Relaxed structures from a DFT study of the etch step *MoCl4 + *Cl → MoCl5(g) (the Mo is an adatom, and takes Cl from the terrace) on Mo(110) with 3.6 Cl per nm² on its terrace

They can include metastable forms and reference structures, such as a clean host or a free molecule. Learned potentials proposed many of the starting structures, and made any amorphous part.

A slab (Cl8Mo65), relaxed in r2SCAN+rVV10 with the first 32 atoms held:
73
Lattice="10.8912 0 0 -3.6304 10.2683 0 0 0 22.5" pbc="T T F"
Mo 0.908 1.284 6
Mo 3.63 1.284 6
Mo 6.353 1.284 6
Mo 9.076 1.284 6
Mo 0 3.851 6
Mo 2.723 3.851 6
Mo 5.446 3.851 6
Mo 8.168 3.851 6
Mo -0.908 6.418 6
Mo 1.815 6.418 6
Mo 4.538 6.418 6
Mo 7.261 6.418 6
Mo -1.815 8.985 6
Mo 0.908 8.985 6
Mo 3.63 8.985 6
Mo 6.353 8.985 6
Mo 0 0 8.223
Mo 2.723 0 8.223
Mo 5.446 0 8.223
Mo 8.168 0 8.223
Mo -0.908 2.567 8.223
Mo 1.815 2.567 8.223
Mo 4.538 2.567 8.223
Mo 7.261 2.567 8.223
Mo -1.815 5.134 8.223
Mo 0.908 5.134 8.223
Mo 3.63 5.134 8.223
Mo 6.353 5.134 8.223
Mo -2.723 7.701 8.223
Mo 0 7.701 8.223
Mo 2.723 7.701 8.223
Mo 5.446 7.701 8.223
Mo 6.354 1.282 10.442
Mo 8.179 3.85 10.419
Mo -0.004 3.861 10.444
Mo 2.718 3.856 10.423
Mo 0.914 8.976 10.404
Mo 3.621 8.978 10.409
Mo 6.346 8.994 10.431
Mo 0.893 1.285 10.485
Mo 3.635 1.281 10.456
Mo 9.087 1.287 10.454
Mo 5.462 3.84 10.468
Mo -0.894 6.411 10.489
Mo 1.81 6.398 10.467
Mo 4.536 6.44 10.453
Mo 7.259 6.426 10.479
Mo -1.827 8.982 10.467
Mo 4.595 10.253 12.507
Mo 5.449 0.026 12.645
Mo 4.516 2.543 12.589
Mo 1.802 2.586 12.597
Mo 7.232 2.564 12.623
Mo 9.858 2.643 12.598
Mo -1.771 5.109 12.642
Mo 3.655 5.129 12.606
Mo 6.384 5.075 12.594
Mo 2.702 7.74 12.578
Mo 8.068 7.772 12.602
Mo -0.838 10.218 12.56
Mo 0.047 0.01 12.718
Mo 0.982 5.034 12.731
Mo 5.464 7.731 12.705
Mo -0.039 7.752 12.659
Cl 9.405 0.997 14.521
Cl -1.62 6.83 14.53
Cl 1.747 0.915 14.55
Cl 5.829 1.655 14.573
Mo 3.206 6.507 14.639
Cl 4.829 4.645 14.791
Cl 1.636 8.483 14.755
Cl 1.272 5.118 15.22
Cl 5.154 7.851 15.184

A slab (Cl8Mo65), relaxed in r2SCAN+rVV10 with the first 32 atoms held:
73
Lattice="10.8912 0 0 -3.6304 10.2683 0 0 0 22.5" pbc="T T F"
Mo 0.908 1.284 6
Mo 3.63 1.284 6
Mo 6.353 1.284 6
Mo 9.076 1.284 6
Mo 0 3.851 6
Mo 2.723 3.851 6
Mo 5.446 3.851 6
Mo 8.168 3.851 6
Mo -0.908 6.418 6
Mo 1.815 6.418 6
Mo 4.538 6.418 6
Mo 7.261 6.418 6
Mo -1.815 8.985 6
Mo 0.908 8.985 6
Mo 3.63 8.985 6
Mo 6.353 8.985 6
Mo 0 0 8.223
Mo 2.723 0 8.223
Mo 5.446 0 8.223
Mo 8.168 0 8.223
Mo -0.908 2.567 8.223
Mo 1.815 2.567 8.223
Mo 4.538 2.567 8.223
Mo 7.261 2.567 8.223
Mo -1.815 5.134 8.223
Mo 0.908 5.134 8.223
Mo 3.63 5.134 8.223
Mo 6.353 5.134 8.223
Mo -2.723 7.701 8.223
Mo 0 7.701 8.223
Mo 2.723 7.701 8.223
Mo 5.446 7.701 8.223
Mo 6.363 1.286 10.447
Mo -0.013 3.85 10.414
Mo 5.431 3.856 10.423
Mo 8.163 3.877 10.448
Mo 1.811 6.415 10.429
Mo -1.799 8.973 10.423
Mo 0.9 8.963 10.425
Mo 3.655 9.026 10.409
Mo 0.915 1.272 10.469
Mo 3.624 1.284 10.459
Mo 9.078 1.296 10.491
Mo 2.708 3.853 10.478
Mo -0.898 6.401 10.488
Mo 4.536 6.425 10.452
Mo 7.268 6.417 10.467
Mo 6.34 9.004 10.484
Mo 5.459 0.031 12.508
Mo 2.779 0.001 12.633
Mo 1.743 2.59 12.569
Mo 4.498 2.573 12.642
Mo 7.133 2.59 12.55
Mo 9.94 2.574 12.576
Mo -1.766 5.052 12.635
Mo 6.322 5.174 12.613
Mo 2.751 7.741 12.579
Mo 5.437 7.711 12.581
Mo 8.142 7.721 12.62
Mo -3.543 10.165 12.584
Mo 0.899 5.122 12.7
Mo 3.681 5.121 12.657
Mo 0.007 7.78 12.671
Mo 8.136 0.025 12.852
Cl 9.877 0.933 14.541
Cl 7.808 6.028 14.539
Cl 6.534 1.123 14.564
Cl 2.935 1.684 14.561
Mo 2.029 6.586 14.659
Cl 4.113 8.261 14.717
Cl 0.415 4.806 15.102
Cl 3.841 5.067 15.151
Cl 0.165 8.072 15.153

A slab (Cl8Mo65), relaxed in r2SCAN+rVV10 with the first 32 atoms held:
73
Lattice="10.8912 0 0 -3.6304 10.2683 0 0 0 22.5" pbc="T T F"
Mo 0.908 1.284 6
Mo 3.63 1.284 6
Mo 6.353 1.284 6
Mo 9.076 1.284 6
Mo 0 3.851 6
Mo 2.723 3.851 6
Mo 5.446 3.851 6
Mo 8.168 3.851 6
Mo -0.908 6.418 6
Mo 1.815 6.418 6
Mo 4.538 6.418 6
Mo 7.261 6.418 6
Mo -1.815 8.985 6
Mo 0.908 8.985 6
Mo 3.63 8.985 6
Mo 6.353 8.985 6
Mo 0 0 8.223
Mo 2.723 0 8.223
Mo 5.446 0 8.223
Mo 8.168 0 8.223
Mo -0.908 2.567 8.223
Mo 1.815 2.567 8.223
Mo 4.538 2.567 8.223
Mo 7.261 2.567 8.223
Mo -1.815 5.134 8.223
Mo 0.908 5.134 8.223
Mo 3.63 5.134 8.223
Mo 6.353 5.134 8.223
Mo -2.723 7.701 8.223
Mo 0 7.701 8.223
Mo 2.723 7.701 8.223
Mo 5.446 7.701 8.223
Mo 3.638 1.291 10.414
Mo 0.002 3.847 10.444
Mo 2.72 3.846 10.429
Mo 5.437 3.841 10.43
Mo 8.177 3.872 10.419
Mo 6.36 8.966 10.429
Mo 0.91 1.275 10.46
Mo 6.345 1.292 10.465
Mo 9.089 1.285 10.463
Mo -0.913 6.426 10.491
Mo 1.817 6.4 10.46
Mo 4.529 6.445 10.451
Mo 7.229 6.421 10.468
Mo -1.823 8.988 10.45
Mo 0.891 8.985 10.46
Mo 3.634 8.997 10.456
Mo 6.384 5.114 12.548
Mo 10.855 0.024 12.616
Mo 5.39 0.082 12.645
Mo 1.819 2.506 12.561
Mo 4.497 2.595 12.641
Mo 7.256 2.583 12.569
Mo 9.931 2.62 12.591
Mo -1.74 5.071 12.59
Mo 3.643 5.088 12.62
Mo -0.009 7.714 12.622
Mo 2.714 7.694 12.614
Mo 4.612 10.224 12.574
Mo -0.864 10.256 12.586
Mo 0.86 5.172 12.707
Mo 8.067 7.762 12.667
Mo 5.388 7.748 12.754
Cl 7.023 1.001 14.501
Cl 0.311 1.718 14.534
Cl 7.856 5.843 14.514
Cl -1.398 8.765 14.537
Mo 3.112 6.298 14.652
Cl 4.217 3.987 14.875
Cl 1.815 8.417 14.852
Cl 1.012 5.19 15.192
Cl 5.131 7.547 15.241

A slab (Cl3Mo64), relaxed in r2SCAN+rVV10 with the first 32 atoms held:
67
Lattice="10.8912 0 0 -3.6304 10.2683 0 0 0 22.5" pbc="T T F"
Mo 0.908 1.284 6
Mo 3.63 1.284 6
Mo 6.353 1.284 6
Mo 9.076 1.284 6
Mo 0 3.851 6
Mo 2.723 3.851 6
Mo 5.446 3.851 6
Mo 8.168 3.851 6
Mo -0.908 6.418 6
Mo 1.815 6.418 6
Mo 4.538 6.418 6
Mo 7.261 6.418 6
Mo -1.815 8.985 6
Mo 0.908 8.985 6
Mo 3.63 8.985 6
Mo 6.353 8.985 6
Mo 0 0 8.223
Mo 2.723 0 8.223
Mo 5.446 0 8.223
Mo 8.168 0 8.223
Mo -0.908 2.567 8.223
Mo 1.815 2.567 8.223
Mo 4.538 2.567 8.223
Mo 7.261 2.567 8.223
Mo -1.815 5.134 8.223
Mo 0.908 5.134 8.223
Mo 3.63 5.134 8.223
Mo 6.353 5.134 8.223
Mo -2.723 7.701 8.223
Mo 0 7.701 8.223
Mo 2.723 7.701 8.223
Mo 5.446 7.701 8.223
Mo 3.636 1.303 10.434
Mo 2.74 3.856 10.435
Mo 8.175 3.866 10.433
Mo 4.538 6.416 10.449
Mo 7.247 6.412 10.439
Mo 0.882 8.982 10.45
Mo 6.347 8.962 10.426
Mo 0.912 1.28 10.465
Mo 6.356 1.285 10.463
Mo 9.074 1.285 10.473
Mo 0.011 3.843 10.464
Mo 5.458 3.852 10.46
Mo -0.917 6.425 10.465
Mo 1.812 6.421 10.455
Mo -1.822 8.985 10.468
Mo 3.624 8.989 10.463
Mo 5.423 0.037 12.61
Mo 10.832 0.034 12.618
Mo 1.843 2.516 12.631
Mo 4.446 2.605 12.585
Mo 7.245 2.581 12.625
Mo 9.925 2.633 12.613
Mo 3.627 5.134 12.586
Mo 6.354 5.118 12.581
Mo 9.078 5.122 12.568
Mo 0.892 5.153 12.572
Mo 0.059 7.645 12.634
Mo 2.729 7.689 12.57
Mo 5.461 7.702 12.582
Mo 8.134 7.756 12.616
Mo -0.826 10.24 12.618
Mo 4.597 10.208 12.612
Cl 6.92 0.887 14.521
Cl 0.345 1.702 14.533
Cl -1.262 8.587 14.541

A slab (Cl8Mo65), relaxed in r2SCAN+rVV10 with the first 32 atoms held:
73
Lattice="10.8912 0 0 -3.6304 10.2683 0 0 0 22.5" pbc="T T F"
Mo 0.908 1.284 6
Mo 3.63 1.284 6
Mo 6.353 1.284 6
Mo 9.076 1.284 6
Mo 0 3.851 6
Mo 2.723 3.851 6
Mo 5.446 3.851 6
Mo 8.168 3.851 6
Mo -0.908 6.418 6
Mo 1.815 6.418 6
Mo 4.538 6.418 6
Mo 7.261 6.418 6
Mo -1.815 8.985 6
Mo 0.908 8.985 6
Mo 3.63 8.985 6
Mo 6.353 8.985 6
Mo 0 0 8.223
Mo 2.723 0 8.223
Mo 5.446 0 8.223
Mo 8.168 0 8.223
Mo -0.908 2.567 8.223
Mo 1.815 2.567 8.223
Mo 4.538 2.567 8.223
Mo 7.261 2.567 8.223
Mo -1.815 5.134 8.223
Mo 0.908 5.134 8.223
Mo 3.63 5.134 8.223
Mo 6.353 5.134 8.223
Mo -2.723 7.701 8.223
Mo 0 7.701 8.223
Mo 2.723 7.701 8.223
Mo 5.446 7.701 8.223
Mo 3.642 1.278 10.43
Mo 9.084 1.279 10.42
Mo 1.828 6.411 10.417
Mo 4.547 6.438 10.448
Mo 7.272 6.417 10.423
Mo 0.893 1.27 10.463
Mo 6.346 1.289 10.483
Mo -0.004 3.845 10.467
Mo 2.717 3.822 10.453
Mo 5.441 3.855 10.454
Mo 8.171 3.861 10.47
Mo -0.892 6.404 10.452
Mo -1.822 8.991 10.461
Mo 0.927 8.972 10.452
Mo 3.639 8.994 10.459
Mo 6.362 8.999 10.465
Mo 10.788 0.076 12.639
Mo 7.312 2.536 12.582
Mo -0.852 2.559 12.637
Mo 1.858 2.563 12.57
Mo 3.61 5.136 12.553
Mo 9.042 5.209 12.609
Mo -2.641 7.676 12.572
Mo 0.054 7.655 12.567
Mo 5.461 7.677 12.577
Mo -0.859 10.211 12.568
Mo 1.727 10.236 12.583
Mo 4.578 10.203 12.63
Mo 0.884 5.164 12.688
Mo 6.367 5.159 12.67
Mo 2.69 7.706 12.698
Mo 4.57 2.565 12.766
Cl -2.391 9.394 14.494
Cl 3.076 9.483 14.546
Cl -0.673 4.223 14.561
Mo 4.675 4.427 14.742
Cl 2.608 5.958 14.679
Cl 3.025 2.517 14.834
Cl 6.054 6.506 14.81
Cl 6.267 2.533 14.871
Cl 4.534 4.518 17.112

A slab (Cl8Mo65), relaxed in r2SCAN+rVV10 with the first 32 atoms held:
73
Lattice="10.8912 0 0 -3.6304 10.2683 0 0 0 22.5" pbc="T T F"
Mo 0.908 1.284 6
Mo 3.63 1.284 6
Mo 6.353 1.284 6
Mo 9.076 1.284 6
Mo 0 3.851 6
Mo 2.723 3.851 6
Mo 5.446 3.851 6
Mo 8.168 3.851 6
Mo -0.908 6.418 6
Mo 1.815 6.418 6
Mo 4.538 6.418 6
Mo 7.261 6.418 6
Mo -1.815 8.985 6
Mo 0.908 8.985 6
Mo 3.63 8.985 6
Mo 6.353 8.985 6
Mo 0 0 8.223
Mo 2.723 0 8.223
Mo 5.446 0 8.223
Mo 8.168 0 8.223
Mo -0.908 2.567 8.223
Mo 1.815 2.567 8.223
Mo 4.538 2.567 8.223
Mo 7.261 2.567 8.223
Mo -1.815 5.134 8.223
Mo 0.908 5.134 8.223
Mo 3.63 5.134 8.223
Mo 6.353 5.134 8.223
Mo -2.723 7.701 8.223
Mo 0 7.701 8.223
Mo 2.723 7.701 8.223
Mo 5.446 7.701 8.223
Mo 2.725 3.815 10.448
Mo 5.433 3.852 10.447
Mo -0.899 6.397 10.425
Mo 1.823 6.429 10.428
Mo 7.282 6.435 10.423
Mo 3.623 8.988 10.42
Mo 0.878 1.282 10.463
Mo 3.63 1.263 10.468
Mo 6.348 1.298 10.463
Mo 9.067 1.282 10.452
Mo 0.008 3.857 10.458
Mo 8.182 3.856 10.46
Mo 4.546 6.429 10.453
Mo -1.809 8.98 10.467
Mo 0.925 8.977 10.463
Mo 6.343 8.998 10.462
Mo -2.7 7.667 12.549
Mo 2.657 0.014 12.593
Mo 8.146 0.017 12.611
Mo 1.876 2.562 12.61
Mo 7.235 2.582 12.618
Mo 0.862 5.142 12.583
Mo 3.579 5.136 12.608
Mo 6.379 5.134 12.633
Mo 9.056 5.153 12.59
Mo 0.008 7.686 12.589
Mo 2.739 7.664 12.643
Mo 5.429 7.738 12.569
Mo -3.565 10.236 12.6
Mo 1.894 10.179 12.597
Mo 9.981 2.55 12.69
Mo 4.565 2.607 12.754
Cl 9.629 0.77 14.543
Cl 0.364 9.345 14.509
Cl -0.559 4.32 14.559
Mo 4.845 4.464 14.734
Cl 6.316 6.581 14.71
Cl 3.009 6.265 14.795
Cl 6.246 2.392 14.899
Cl 3.069 2.635 14.867
Cl 4.814 4.588 17.102

A slab (Cl8Mo65), relaxed in r2SCAN+rVV10 with the first 32 atoms held:
73
Lattice="10.8912 0 0 -3.6304 10.2683 0 0 0 22.5" pbc="T T F"
Mo 0.908 1.284 6
Mo 3.63 1.284 6
Mo 6.353 1.284 6
Mo 9.076 1.284 6
Mo 0 3.851 6
Mo 2.723 3.851 6
Mo 5.446 3.851 6
Mo 8.168 3.851 6
Mo -0.908 6.418 6
Mo 1.815 6.418 6
Mo 4.538 6.418 6
Mo 7.261 6.418 6
Mo -1.815 8.985 6
Mo 0.908 8.985 6
Mo 3.63 8.985 6
Mo 6.353 8.985 6
Mo 0 0 8.223
Mo 2.723 0 8.223
Mo 5.446 0 8.223
Mo 8.168 0 8.223
Mo -0.908 2.567 8.223
Mo 1.815 2.567 8.223
Mo 4.538 2.567 8.223
Mo 7.261 2.567 8.223
Mo -1.815 5.134 8.223
Mo 0.908 5.134 8.223
Mo 3.63 5.134 8.223
Mo 6.353 5.134 8.223
Mo -2.723 7.701 8.223
Mo 0 7.701 8.223
Mo 2.723 7.701 8.223
Mo 5.446 7.701 8.223
Mo 0.909 1.281 10.43
Mo 6.317 1.289 10.435
Mo 5.453 3.859 10.431
Mo -0.893 6.415 10.447
Mo 4.539 6.438 10.44
Mo 7.26 6.441 10.446
Mo -1.824 8.983 10.442
Mo 3.638 8.999 10.443
Mo 3.623 1.279 10.469
Mo 9.072 1.283 10.47
Mo -0.019 3.843 10.462
Mo 2.703 3.838 10.458
Mo 8.163 3.86 10.454
Mo 1.821 6.41 10.452
Mo 0.912 8.985 10.46
Mo 6.364 8.984 10.463
Mo 8.11 0.046 12.533
Mo 2.718 0.037 12.6
Mo 10.875 0.018 12.606
Mo -0.875 2.488 12.592
Mo 1.783 2.6 12.589
Mo 7.26 2.571 12.61
Mo 3.631 5.131 12.592
Mo 6.317 5.132 12.592
Mo 8.961 5.133 12.596
Mo -2.659 7.643 12.596
Mo -0.054 7.708 12.614
Mo 2.737 7.729 12.648
Mo 1.861 10.261 12.602
Mo 4.619 2.575 12.682
Mo 0.912 5.178 12.725
Mo 5.448 7.734 12.671
Cl 4.158 0.819 14.548
Cl 8.711 3.441 14.521
Cl 7.144 8.652 14.548
Cl 4.874 4.464 14.656
Mo 2.564 5.85 14.744
Cl 1.345 3.648 14.84
Cl 3.881 7.937 14.843
Cl 0.234 6.688 14.889
Cl 2.796 5.649 17.099

A slab (Cl8Mo65, net moment 0.9 μB), relaxed in r2SCAN+rVV10 with the first 32 atoms held:
73
Lattice="10.8912 0 0 -3.6304 10.2683 0 0 0 22.5" pbc="T T F"
Mo 0.908 1.284 6
Mo 3.63 1.284 6
Mo 6.353 1.284 6
Mo 9.076 1.284 6
Mo 0 3.851 6
Mo 2.723 3.851 6
Mo 5.446 3.851 6
Mo 8.168 3.851 6
Mo -0.908 6.418 6
Mo 1.815 6.418 6
Mo 4.538 6.418 6
Mo 7.261 6.418 6
Mo -1.815 8.985 6
Mo 0.908 8.985 6
Mo 3.63 8.985 6
Mo 6.353 8.985 6
Mo 0 0 8.223
Mo 2.723 0 8.223
Mo 5.446 0 8.223
Mo 8.168 0 8.223
Mo -0.908 2.567 8.223
Mo 1.815 2.567 8.223
Mo 4.538 2.567 8.223
Mo 7.261 2.567 8.223
Mo -1.815 5.134 8.223
Mo 0.908 5.134 8.223
Mo 3.63 5.134 8.223
Mo 6.353 5.134 8.223
Mo -2.723 7.701 8.223
Mo 0 7.701 8.223
Mo 2.723 7.701 8.223
Mo 5.446 7.701 8.223
Mo 0.911 1.284 10.433
Mo 6.311 1.291 10.436
Mo -0.02 3.821 10.441
Mo 5.444 3.864 10.44
Mo 8.159 3.859 10.45
Mo -0.891 6.414 10.44
Mo 1.8 6.424 10.411
Mo 3.647 9.005 10.428
Mo 3.613 1.276 10.466
Mo 9.07 1.283 10.467
Mo 2.723 3.839 10.474
Mo 4.529 6.431 10.455
Mo 7.262 6.442 10.451
Mo -1.81 8.968 10.47
Mo 0.91 8.978 10.464
Mo 6.37 8.977 10.469
Mo 8.112 0.049 12.524
Mo 2.717 0.049 12.576
Mo 5.487 0.018 12.597
Mo 10.883 0.015 12.621
Mo -0.875 2.481 12.586
Mo 1.784 2.612 12.635
Mo 7.288 2.569 12.598
Mo 0.877 5.109 12.613
Mo 8.984 5.131 12.594
Mo 3.558 5.199 12.608
Mo 6.28 5.153 12.582
Mo -2.648 7.612 12.597
Mo 2.735 7.752 12.604
Mo 4.579 2.611 12.678
Mo 0.046 7.648 12.731
Mo 5.459 7.738 12.696
Cl 4.142 0.855 14.535
Cl 8.709 3.446 14.52
Cl 4.926 4.331 14.539
Cl 7.14 8.626 14.555
Cl 1.147 3.93 14.835
Mo 2.089 6.256 14.78
Cl 3.773 8.128 14.824
Cl 0.107 7.593 15.183
Cl 2.866 5.77 16.928
